Relaxed structures from a DFT study of SiMe2(NMe2)2 adsorbed on bare α-MoO3(010)

They can include metastable forms and reference structures, such as a clean host or a free molecule. Learned potentials proposed many of the starting structures, and made any amorphous part.

A slab (C6H18Mo18N2O54Si), relaxed in r2SCAN+rVV10 with the first 27 atoms held:
99
Lattice="11.0355 0 0 0 11.7096 0 0 0 27" pbc="T T F"
O 2.753 3.767 5
O 6.432 3.767 5
O 10.111 3.767 5
O 2.753 7.671 5
O 6.432 7.671 5
O 10.111 7.671 5
O 2.753 11.574 5
O 6.432 11.574 5
O 10.111 11.574 5
Mo 2.754 3.602 6.657
Mo 6.432 3.602 6.657
Mo 10.111 3.602 6.657
Mo 2.754 7.505 6.657
Mo 6.432 7.505 6.657
Mo 10.111 7.505 6.657
Mo 2.754 11.409 6.657
Mo 6.432 11.409 6.657
Mo 10.111 11.409 6.657
O 2.754 1.868 6.876
O 6.432 1.868 6.876
O 10.111 1.868 6.876
O 2.754 5.771 6.876
O 6.432 5.771 6.876
O 10.111 5.771 6.876
O 2.754 9.674 6.876
O 6.432 9.674 6.876
O 10.111 9.674 6.876
O 0.913 3.897 7.203
O 4.592 3.896 7.194
O 8.272 3.895 7.199
O 0.914 7.797 7.195
O 4.594 7.799 7.193
O 8.273 7.798 7.197
O 0.914 11.707 7.195
O 4.594 11.703 7.191
O 8.272 11.705 7.196
O 2.757 0.005 9.014
O 6.432 0.006 9.025
O 10.11 0.004 9.029
O 2.75 3.909 9.023
O 6.433 3.907 9.029
O 10.109 3.905 9.029
O 2.754 7.808 9.017
O 6.433 7.808 9.025
O 10.113 7.81 9.034
O 0.914 9.829 9.318
O 8.271 9.826 9.343
O 0.912 2.014 9.368
O 4.592 2.021 9.351
O 8.274 2.019 9.368
O 0.909 5.924 9.374
O 4.593 5.918 9.354
O 8.275 5.921 9.357
O 4.593 9.824 9.357
Mo 0.919 0.265 9.559
Mo 4.593 0.273 9.568
Mo 8.271 0.27 9.568
Mo 0.913 4.175 9.559
Mo 4.59 4.171 9.571
Mo 8.266 4.176 9.569
Mo 0.921 8.088 9.559
Mo 4.594 8.077 9.568
Mo 8.271 8.083 9.564
O 0.944 0.08 11.222
O 4.583 0.124 11.231
O 8.261 0.101 11.231
O 0.913 4.007 11.227
O 4.577 4.02 11.235
O 8.254 4.026 11.238
O 4.585 7.917 11.23
O 8.262 7.934 11.229
O 0.952 7.967 11.227
H 10.36 2.145 11.982
H 10.343 5.954 11.981
H 1.676 2.371 12.941
H 1.664 5.634 12.869
C 10.042 1.911 13.009
C 10.047 6.157 13.02
H 10.11 0.825 13.123
H 9.003 2.209 13.119
H 9.006 5.87 13.142
H 10.132 7.24 13.163
C 1.229 2.133 13.914
C 1.251 5.863 13.86
H 1.289 1.046 14.039
N 10.885 2.566 13.984
H 8.037 4.032 14.049
N 10.899 5.465 13.96
H 1.345 6.945 14.005
H 1.857 5.356 14.61
H 1.825 2.605 14.694
Si 10.418 4.024 14.816
C 8.572 4.036 14.999
H 8.251 3.159 15.565
H 8.259 4.925 15.553
H 1.323 4.052 16.419
C 0.234 4.033 16.47
H 10.985 3.143 17.037
H 10.956 4.91 17.04

A slab (C6H18Mo18N2O54Si), relaxed in r2SCAN+rVV10 with the first 27 atoms held:
99
Lattice="11.0355 0 0 0 11.7096 0 0 0 27" pbc="T T F"
O 2.753 3.767 5
O 6.432 3.767 5
O 10.111 3.767 5
O 2.753 7.671 5
O 6.432 7.671 5
O 10.111 7.671 5
O 2.753 11.574 5
O 6.432 11.574 5
O 10.111 11.574 5
Mo 2.754 3.602 6.657
Mo 6.432 3.602 6.657
Mo 10.111 3.602 6.657
Mo 2.754 7.505 6.657
Mo 6.432 7.505 6.657
Mo 10.111 7.505 6.657
Mo 2.754 11.409 6.657
Mo 6.432 11.409 6.657
Mo 10.111 11.409 6.657
O 2.754 1.868 6.876
O 6.432 1.868 6.876
O 10.111 1.868 6.876
O 2.754 5.771 6.876
O 6.432 5.771 6.876
O 10.111 5.771 6.876
O 2.754 9.674 6.876
O 6.432 9.674 6.876
O 10.111 9.674 6.876
O 0.915 3.896 7.193
O 4.594 3.896 7.198
O 8.271 3.899 7.2
O 0.914 7.799 7.194
O 4.594 7.801 7.195
O 8.271 7.797 7.197
O 0.914 11.703 7.193
O 4.593 11.706 7.196
O 8.271 11.704 7.194
O 2.753 0.004 9.025
O 6.429 0 9.028
O 10.111 0.004 9.025
O 2.759 3.904 9.021
O 6.432 3.902 9.026
O 10.112 3.908 9.021
O 2.753 7.809 9.023
O 6.433 7.811 9.032
O 10.108 7.806 9.026
O 0.915 2.02 9.35
O 8.269 2.016 9.339
O 0.917 5.919 9.35
O 4.595 5.93 9.34
O 4.59 9.827 9.341
O 8.27 9.828 9.344
O 4.597 2.018 9.378
O 8.262 5.922 9.382
O 0.913 9.824 9.358
Mo 0.913 0.274 9.57
Mo 4.589 0.271 9.57
Mo 8.27 0.273 9.562
Mo 0.916 4.173 9.567
Mo 4.593 4.187 9.557
Mo 8.275 4.172 9.558
Mo 0.915 8.078 9.569
Mo 4.592 8.085 9.561
Mo 8.275 8.086 9.571
O 0.915 0.125 11.232
O 4.581 0.094 11.233
O 8.274 0.122 11.227
O 0.914 4.021 11.231
O 4.579 4.046 11.226
O 8.287 3.983 11.222
O 0.913 7.917 11.231
O 4.589 7.931 11.226
O 8.29 7.948 11.237
H 6.308 2.18 12.025
H 6.538 5.921 12.037
H 3.963 2.46 12.894
H 8.866 5.564 12.892
C 6.596 2.011 13.072
C 6.235 6.053 13.083
H 7.639 2.307 13.177
H 5.194 5.744 13.167
H 6.51 0.935 13.262
H 6.306 7.125 13.303
C 4.359 2.357 13.91
C 8.471 5.679 13.907
N 5.746 2.759 13.972
N 7.082 5.29 13.973
H 4.255 1.301 14.19
H 8.585 6.738 14.177
H 3.748 2.957 14.581
H 9.078 5.08 14.583
Si 6.412 4.025 14.953
H 8.571 2.859 15.42
H 4.249 5.186 15.413
C 7.783 3.333 16.007
C 5.038 4.717 16.003
H 4.58 3.944 16.625
H 8.242 4.106 16.627
H 7.369 2.574 16.673
H 5.449 5.48 16.667

A slab (C6H18Mo18N2O54Si), relaxed in r2SCAN+rVV10 with the first 27 atoms held:
99
Lattice="11.0355 0 0 0 11.7096 0 0 0 27" pbc="T T F"
O 2.753 3.767 5
O 6.432 3.767 5
O 10.111 3.767 5
O 2.753 7.671 5
O 6.432 7.671 5
O 10.111 7.671 5
O 2.753 11.574 5
O 6.432 11.574 5
O 10.111 11.574 5
Mo 2.754 3.602 6.657
Mo 6.432 3.602 6.657
Mo 10.111 3.602 6.657
Mo 2.754 7.505 6.657
Mo 6.432 7.505 6.657
Mo 10.111 7.505 6.657
Mo 2.754 11.409 6.657
Mo 6.432 11.409 6.657
Mo 10.111 11.409 6.657
O 2.754 1.868 6.876
O 6.432 1.868 6.876
O 10.111 1.868 6.876
O 2.754 5.771 6.876
O 6.432 5.771 6.876
O 10.111 5.771 6.876
O 2.754 9.674 6.876
O 6.432 9.674 6.876
O 10.111 9.674 6.876
O 0.915 3.899 7.197
O 4.593 3.897 7.193
O 8.272 3.897 7.194
O 0.913 7.798 7.198
O 4.593 7.799 7.193
O 8.272 7.802 7.2
O 0.914 11.704 7.195
O 4.593 11.704 7.194
O 8.272 11.701 7.197
O 2.755 0.003 9.023
O 6.435 -0.001 9.026
O 10.11 0.005 9.032
O 2.755 3.907 9.025
O 6.433 3.907 9.025
O 10.114 3.904 9.028
O 2.749 7.808 9.021
O 6.431 7.811 9.021
O 10.111 7.806 9.026
O 0.918 2.021 9.341
O 8.273 2.022 9.344
O 8.274 5.92 9.339
O 0.913 9.834 9.34
O 4.595 2.018 9.358
O 0.91 5.921 9.378
O 4.592 5.924 9.35
O 4.59 9.823 9.35
O 8.28 9.825 9.383
Mo 0.916 0.279 9.561
Mo 4.593 0.271 9.569
Mo 8.268 0.279 9.571
Mo 0.918 4.174 9.57
Mo 4.594 4.177 9.57
Mo 8.273 4.176 9.563
Mo 0.915 8.091 9.557
Mo 4.592 8.077 9.567
Mo 8.268 8.075 9.558
O 0.919 0.125 11.226
O 4.594 0.11 11.231
O 8.252 0.142 11.237
O 0.926 3.997 11.233
O 4.592 4.029 11.233
O 8.269 4.025 11.227
O 0.929 7.949 11.225
O 4.593 7.924 11.231
O 8.256 7.886 11.222
H 10.23 6.083 12.027
H 10 9.825 12.031
H 1.545 6.352 12.883
H 7.677 9.459 12.898
C 9.947 5.918 13.075
C 10.308 9.961 13.076
H 8.906 6.218 13.185
H 0.315 9.657 13.155
H 10.029 4.842 13.267
H 10.232 11.033 13.294
C 1.153 6.256 13.902
C 8.077 9.578 13.912
N 10.805 6.664 13.969
N 9.469 9.196 13.971
H 1.254 5.2 14.186
H 7.96 10.637 14.179
H 1.771 6.856 14.567
H 7.476 8.979 14.592
Si 10.149 7.935 14.95
H 7.997 6.769 15.446
H 1.283 9.096 15.38
C 8.79 7.249 16.022
C 0.498 8.633 15.981
H 0.961 7.864 16.605
H 8.334 8.026 16.641
H 0.095 9.402 16.644
H 9.212 6.495 16.69

A slab (C6H18Mo18N2O54Si), relaxed in r2SCAN+rVV10 with the first 27 atoms held:
99
Lattice="11.0355 0 0 0 11.7096 0 0 0 27" pbc="T T F"
O 2.753 3.767 5
O 6.432 3.767 5
O 10.111 3.767 5
O 2.753 7.671 5
O 6.432 7.671 5
O 10.111 7.671 5
O 2.753 11.574 5
O 6.432 11.574 5
O 10.111 11.574 5
Mo 2.754 3.602 6.657
Mo 6.432 3.602 6.657
Mo 10.111 3.602 6.657
Mo 2.754 7.505 6.657
Mo 6.432 7.505 6.657
Mo 10.111 7.505 6.657
Mo 2.754 11.409 6.657
Mo 6.432 11.409 6.657
Mo 10.111 11.409 6.657
O 2.754 1.868 6.876
O 6.432 1.868 6.876
O 10.111 1.868 6.876
O 2.754 5.771 6.876
O 6.432 5.771 6.876
O 10.111 5.771 6.876
O 2.754 9.674 6.876
O 6.432 9.674 6.876
O 10.111 9.674 6.876
O 0.915 3.897 7.193
O 4.594 3.899 7.196
O 8.271 3.897 7.195
O 0.915 7.8 7.191
O 4.595 7.8 7.2
O 8.269 7.801 7.201
O 0.914 11.703 7.194
O 4.594 11.702 7.197
O 8.271 11.703 7.198
O 6.433 0.003 9.035
O 10.111 0.003 9.025
O 2.754 3.907 9.022
O 6.433 3.904 9.033
O 10.112 3.905 9.025
O 2.753 7.809 9.023
O 6.431 7.808 9.04
O 10.113 7.809 9.008
O 2.755 11.708 9.024
O 4.593 2.02 9.335
O 8.272 2.025 9.35
O 0.914 5.926 9.347
O 8.269 5.921 9.343
O 0.917 2.019 9.357
O 4.595 5.924 9.37
O 0.914 9.824 9.35
O 4.6 9.827 9.367
O 8.271 9.828 9.358
Mo 8.277 8.083 9.549
Mo 0.915 0.274 9.569
Mo 4.59 0.281 9.566
Mo 8.274 0.282 9.566
Mo 0.916 4.18 9.568
Mo 4.592 4.176 9.568
Mo 8.274 4.179 9.567
Mo 0.914 8.079 9.565
Mo 4.588 8.081 9.572
O 0.916 0.112 11.23
O 4.574 0.14 11.232
O 8.283 0.128 11.23
O 0.915 4.031 11.23
O 4.575 3.997 11.228
O 8.287 4.03 11.232
O 0.901 7.923 11.229
O 4.548 7.927 11.237
O 8.321 7.903 11.213
H 6.254 10.006 12.023
H 6.76 6.256 12.209
H 7.711 9.498 12.902
H 5.215 5.91 12.983
C 6.697 9.872 13.019
H 4.045 9.633 13.112
C 6.282 6.049 13.167
H 8.906 6.162 13.414
H 6.681 5.106 13.55
H 9.899 7.623 13.464
H 6.741 10.868 13.478
N 5.904 8.969 13.818
C 9.28 6.946 14.068
C 4.568 9.456 14.061
Si 6.509 7.435 14.382
H 3.988 8.741 14.642
H 4.588 10.413 14.6
N 8.192 7.655 14.705
H 9.934 6.488 14.821
H 9.198 9.486 15.012
C 8.634 8.726 15.57
H 4.54 6.8 15.767
C 5.59 7.031 15.959
H 7.781 9.221 16.037
H 6.041 6.146 16.412
H 9.291 8.345 16.362
H 5.63 7.842 16.687

A slab (C6H18Mo18N2O54Si), relaxed in r2SCAN+rVV10 with the first 27 atoms held:
99
Lattice="11.0355 0 0 0 11.7096 0 0 0 27" pbc="T T F"
O 2.753 3.767 5
O 6.432 3.767 5
O 10.111 3.767 5
O 2.753 7.671 5
O 6.432 7.671 5
O 10.111 7.671 5
O 2.753 11.574 5
O 6.432 11.574 5
O 10.111 11.574 5
Mo 2.754 3.602 6.657
Mo 6.432 3.602 6.657
Mo 10.111 3.602 6.657
Mo 2.754 7.505 6.657
Mo 6.432 7.505 6.657
Mo 10.111 7.505 6.657
Mo 2.754 11.409 6.657
Mo 6.432 11.409 6.657
Mo 10.111 11.409 6.657
O 2.754 1.868 6.876
O 6.432 1.868 6.876
O 10.111 1.868 6.876
O 2.754 5.771 6.876
O 6.432 5.771 6.876
O 10.111 5.771 6.876
O 2.754 9.674 6.876
O 6.432 9.674 6.876
O 10.111 9.674 6.876
O 0.915 0.012 7.187
O 4.591 -0.001 7.183
O 8.273 0 7.184
O 4.575 3.893 7.158
O 8.29 3.891 7.154
O 0.915 7.773 7.204
O 4.585 7.8 7.183
O 8.278 7.801 7.18
O 0.916 3.914 7.338
O 6.436 3.928 8.916
O 2.754 0.043 9.001
O 10.108 0.044 8.998
O 2.711 7.778 9.046
O 10.152 7.778 9.038
O 6.429 7.853 8.998
O 6.432 11.69 9.024
O 2.799 3.864 9.061
O 10.069 3.866 9.06
O 0.912 9.853 9.221
O 4.589 5.955 9.316
O 8.273 5.959 9.299
O 4.544 9.805 9.342
O 8.321 9.799 9.339
O 0.916 2.011 9.44
O 4.622 2.013 9.376
O 8.245 2.015 9.39
Mo 0.912 0.22 9.541
Mo 0.915 4.096 9.486
Mo 4.627 4.18 9.537
Mo 8.245 4.188 9.546
Mo 4.597 0.253 9.571
Mo 8.266 0.253 9.572
Mo 4.597 8.046 9.569
Mo 8.265 8.04 9.565
Mo 0.91 8.137 9.574
O 0.921 5.797 9.748
O 4.568 0.103 11.236
O 8.296 0.09 11.236
O 4.788 4.076 11.201
O 8.082 4.102 11.208
O 4.648 7.923 11.234
O 8.198 7.917 11.229
O 0.912 8.147 11.248
O 0.908 11.692 11.198
H 2.285 2.003 11.31
H 10.532 2.081 11.261
H 2.715 6.149 11.528
N 0.928 3.616 11.679
C 2.13 2.797 12.03
C 10.735 2.828 12.02
H 3.016 3.421 12.053
H 9.886 3.495 12.1
O 10.615 5.785 12.491
C 2.537 5.974 12.589
Si 0.974 5.038 12.858
H 10.211 7.768 12.913
H 1.984 2.344 13.012
H 10.89 2.313 12.969
H 3.427 5.488 12.985
H 2.449 6.956 13.059
C 10.027 6.781 13.334
H 8.953 6.604 13.369
H 10.44 6.737 14.346
H 9.819 4.284 14.441
N 0.882 4.453 14.457
H 2.957 4.461 14.816
C 10.667 4.059 15.085
H 10.652 2.983 15.306
C 2.029 4.157 15.296
H 2.096 3.084 15.515
H 10.529 4.592 16.033
H 1.954 4.687 16.253

A slab (C6H18Mo18N2O54Si), relaxed in r2SCAN+rVV10 with the first 27 atoms held:
99
Lattice="11.0355 0 0 0 11.7096 0 0 0 27" pbc="T T F"
O 2.753 3.767 5
O 6.432 3.767 5
O 10.111 3.767 5
O 2.753 7.671 5
O 6.432 7.671 5
O 10.111 7.671 5
O 2.753 11.574 5
O 6.432 11.574 5
O 10.111 11.574 5
Mo 2.754 3.602 6.657
Mo 6.432 3.602 6.657
Mo 10.111 3.602 6.657
Mo 2.754 7.505 6.657
Mo 6.432 7.505 6.657
Mo 10.111 7.505 6.657
Mo 2.754 11.409 6.657
Mo 6.432 11.409 6.657
Mo 10.111 11.409 6.657
O 2.754 1.868 6.876
O 6.432 1.868 6.876
O 10.111 1.868 6.876
O 2.754 5.771 6.876
O 6.432 5.771 6.876
O 10.111 5.771 6.876
O 2.754 9.674 6.876
O 6.432 9.674 6.876
O 10.111 9.674 6.876
O 0.913 3.896 7.204
O 4.592 3.894 7.194
O 8.272 3.895 7.199
O 0.914 7.797 7.196
O 4.594 7.798 7.193
O 8.273 7.797 7.198
O 0.914 11.706 7.196
O 4.594 11.702 7.192
O 8.272 11.704 7.196
O 2.755 0.009 9.014
O 6.434 0.01 9.026
O 10.112 0.007 9.026
O 2.747 3.912 9.02
O 6.433 3.911 9.028
O 10.109 3.908 9.025
O 2.753 7.811 9.015
O 6.435 7.81 9.025
O 10.113 7.812 9.029
O 0.913 9.827 9.328
O 8.273 9.824 9.349
O 0.91 2.012 9.372
O 4.592 2.016 9.357
O 8.277 2.016 9.368
O 0.908 5.921 9.371
O 4.591 5.912 9.358
O 8.278 5.916 9.365
O 4.594 9.819 9.364
Mo 0.92 0.258 9.56
Mo 4.594 0.261 9.572
Mo 8.271 0.263 9.568
Mo 0.912 4.168 9.553
Mo 4.588 4.159 9.574
Mo 8.265 4.166 9.568
Mo 0.921 8.082 9.557
Mo 4.594 8.064 9.571
Mo 8.271 8.075 9.565
O 0.941 0.081 11.226
O 4.582 0.119 11.237
O 8.269 0.102 11.234
O 0.909 4.007 11.227
O 4.571 4.015 11.24
O 8.256 4.016 11.24
O 4.583 7.908 11.235
O 8.266 7.928 11.232
O 0.948 7.953 11.227
H 10.364 2.161 11.94
H 10.369 5.931 11.943
H 1.669 2.435 12.9
H 1.665 5.585 12.875
C 10.041 1.925 12.961
C 10.041 6.133 12.97
H 10.125 0.84 13.08
H 8.999 2.213 13.069
H 9.001 5.835 13.068
H 10.117 7.215 13.117
C 1.229 2.179 13.871
N 10.877 2.588 13.939
N 10.881 5.451 13.931
C 1.237 5.845 13.85
H 1.3 1.092 13.982
H 8.016 4.024 13.992
H 1.323 6.931 13.961
H 1.825 5.362 14.63
H 1.814 2.653 14.658
Si 10.377 4.023 14.801
C 8.532 4.027 14.952
H 8.204 3.146 15.51
H 8.207 4.912 15.504
H 1.265 4.031 16.422
C 0.176 4.026 16.461
H 10.908 3.141 17.026
H 10.899 4.907 17.026

A slab (C6H18Mo18N2O54Si), relaxed in r2SCAN+rVV10 with the first 27 atoms held:
99
Lattice="11.0355 0 0 0 11.7096 0 0 0 27" pbc="T T F"
O 2.753 3.767 5
O 6.432 3.767 5
O 10.111 3.767 5
O 2.753 7.671 5
O 6.432 7.671 5
O 10.111 7.671 5
O 2.753 11.574 5
O 6.432 11.574 5
O 10.111 11.574 5
Mo 2.754 3.602 6.657
Mo 6.432 3.602 6.657
Mo 10.111 3.602 6.657
Mo 2.754 7.505 6.657
Mo 6.432 7.505 6.657
Mo 10.111 7.505 6.657
Mo 2.754 11.409 6.657
Mo 6.432 11.409 6.657
Mo 10.111 11.409 6.657
O 2.754 1.868 6.876
O 6.432 1.868 6.876
O 10.111 1.868 6.876
O 2.754 5.771 6.876
O 6.432 5.771 6.876
O 10.111 5.771 6.876
O 2.754 9.674 6.876
O 6.432 9.674 6.876
O 10.111 9.674 6.876
O 0.914 3.898 7.196
O 4.593 3.896 7.194
O 8.272 3.896 7.195
O 0.914 7.799 7.198
O 4.593 7.798 7.193
O 8.272 7.801 7.2
O 0.914 11.704 7.196
O 4.593 11.703 7.195
O 8.272 11.701 7.198
O 2.753 0.005 9.023
O 6.436 0.002 9.027
O 10.111 0.006 9.027
O 2.752 3.909 9.026
O 6.433 3.909 9.027
O 10.113 3.905 9.026
O 2.749 7.811 9.022
O 6.432 7.813 9.022
O 10.112 7.809 9.017
O 0.916 2.02 9.35
O 8.276 5.917 9.343
O 0.911 9.829 9.344
O 4.593 2.014 9.363
O 8.274 2.018 9.355
O 0.91 5.92 9.372
O 4.591 5.92 9.355
O 4.591 9.818 9.355
O 8.28 9.82 9.377
Mo 0.916 0.274 9.562
Mo 4.594 0.263 9.572
Mo 8.27 0.271 9.571
Mo 0.916 4.17 9.57
Mo 4.593 4.169 9.573
Mo 8.271 4.169 9.565
Mo 0.915 8.083 9.553
Mo 4.592 8.068 9.57
Mo 8.27 8.067 9.555
O 0.917 0.117 11.228
O 4.595 0.105 11.235
O 8.263 0.123 11.238
O 0.918 4.005 11.236
O 4.59 4.026 11.237
O 8.271 4.025 11.232
O 0.914 7.939 11.223
O 4.593 7.92 11.236
O 8.271 7.888 11.222
H 10.195 6.094 12.049
H 10.046 9.8 12.063
H 1.51 6.37 12.863
H 7.732 9.425 12.899
C 9.919 5.91 13.094
C 10.352 9.951 13.105
H 8.88 6.214 13.219
H 0.359 9.648 13.193
H 10.003 4.832 13.269
H 10.271 11.024 13.311
C 1.142 6.242 13.886
C 8.111 9.566 13.917
N 10.79 6.638 13.993
N 9.506 9.197 14.007
H 1.246 5.178 14.133
H 7.989 10.629 14.16
H 1.768 6.823 14.559
H 7.505 8.977 14.601
Si 10.165 7.921 14.986
H 1.313 9.055 15.402
H 8.003 6.775 15.476
C 0.529 8.596 16.006
C 8.799 7.248 16.053
H 0.987 7.817 16.619
H 9.212 6.492 16.724
H 8.35 8.031 16.668
H 0.14 9.364 16.679

A slab (C6H18Mo18N2O54Si), relaxed in r2SCAN+rVV10 with the first 27 atoms held:
99
Lattice="11.0355 0 0 0 11.7096 0 0 0 27" pbc="T T F"
O 2.753 3.767 5
O 6.432 3.767 5
O 10.111 3.767 5
O 2.753 7.671 5
O 6.432 7.671 5
O 10.111 7.671 5
O 2.753 11.574 5
O 6.432 11.574 5
O 10.111 11.574 5
Mo 2.754 3.602 6.657
Mo 6.432 3.602 6.657
Mo 10.111 3.602 6.657
Mo 2.754 7.505 6.657
Mo 6.432 7.505 6.657
Mo 10.111 7.505 6.657
Mo 2.754 11.409 6.657
Mo 6.432 11.409 6.657
Mo 10.111 11.409 6.657
O 2.754 1.868 6.876
O 6.432 1.868 6.876
O 10.111 1.868 6.876
O 2.754 5.771 6.876
O 6.432 5.771 6.876
O 10.111 5.771 6.876
O 2.754 9.674 6.876
O 6.432 9.674 6.876
O 10.111 9.674 6.876
O 8.292 3.897 7.149
O 4.591 0.004 7.176
O 8.272 0.006 7.176
O 4.574 3.899 7.156
O 0.915 7.767 7.22
O 4.585 7.802 7.183
O 8.277 7.803 7.179
O 0.915 11.703 7.197
O 0.916 3.898 7.333
O 6.439 3.92 8.902
O 2.787 0.058 9.003
O 10.075 0.061 8.999
O 2.744 7.775 9.044
O 6.428 7.842 8.991
O 10.116 7.776 9.034
O 6.433 11.674 9.007
O 2.855 3.866 9.114
O 10.016 3.868 9.107
O 4.622 5.956 9.324
O 8.24 5.962 9.306
O 0.911 9.813 9.27
O 4.567 9.829 9.327
O 8.297 9.826 9.316
O 0.917 2.008 9.415
O 4.677 2.035 9.373
O 8.191 2.039 9.394
Mo 0.916 3.978 9.487
Mo 8.265 8.089 9.549
Mo 0.912 0.116 9.559
Mo 4.599 0.291 9.561
Mo 8.264 0.293 9.561
Mo 4.646 4.21 9.555
Mo 8.232 4.222 9.567
O 0.921 5.732 9.631
Mo 0.908 8.053 9.573
Mo 4.593 8.091 9.557
O 4.56 0.115 11.225
O 8.306 0.098 11.223
O 4.818 4.082 11.22
O 8.065 4.116 11.23
O 0.904 8.038 11.241
O 4.626 7.952 11.223
O 8.212 7.956 11.215
O 0.905 11.663 11.219
H 10.564 2.01 11.286
H 2.243 1.925 11.354
H 2.699 6.107 11.502
N 0.927 3.573 11.687
C 2.131 2.758 12.038
C 10.739 2.781 12.029
H 3.026 3.368 11.998
H 9.879 3.438 12.077
O 10.607 5.742 12.465
C 2.536 5.931 12.565
Si 0.968 5.007 12.846
H 3.425 5.43 12.945
H 10.174 7.718 12.891
H 10.884 2.294 12.994
H 2.013 2.357 13.047
H 2.47 6.911 13.041
H 8.922 6.537 13.318
C 9.994 6.726 13.302
H 10.39 6.681 14.321
H 9.814 4.236 14.426
N 0.874 4.448 14.455
H 2.945 4.509 14.832
C 10.662 4.043 15.081
H 10.666 2.973 15.326
C 2.019 4.195 15.31
H 2.108 3.128 15.554
H 10.505 4.595 16.017
H 1.923 4.743 16.255
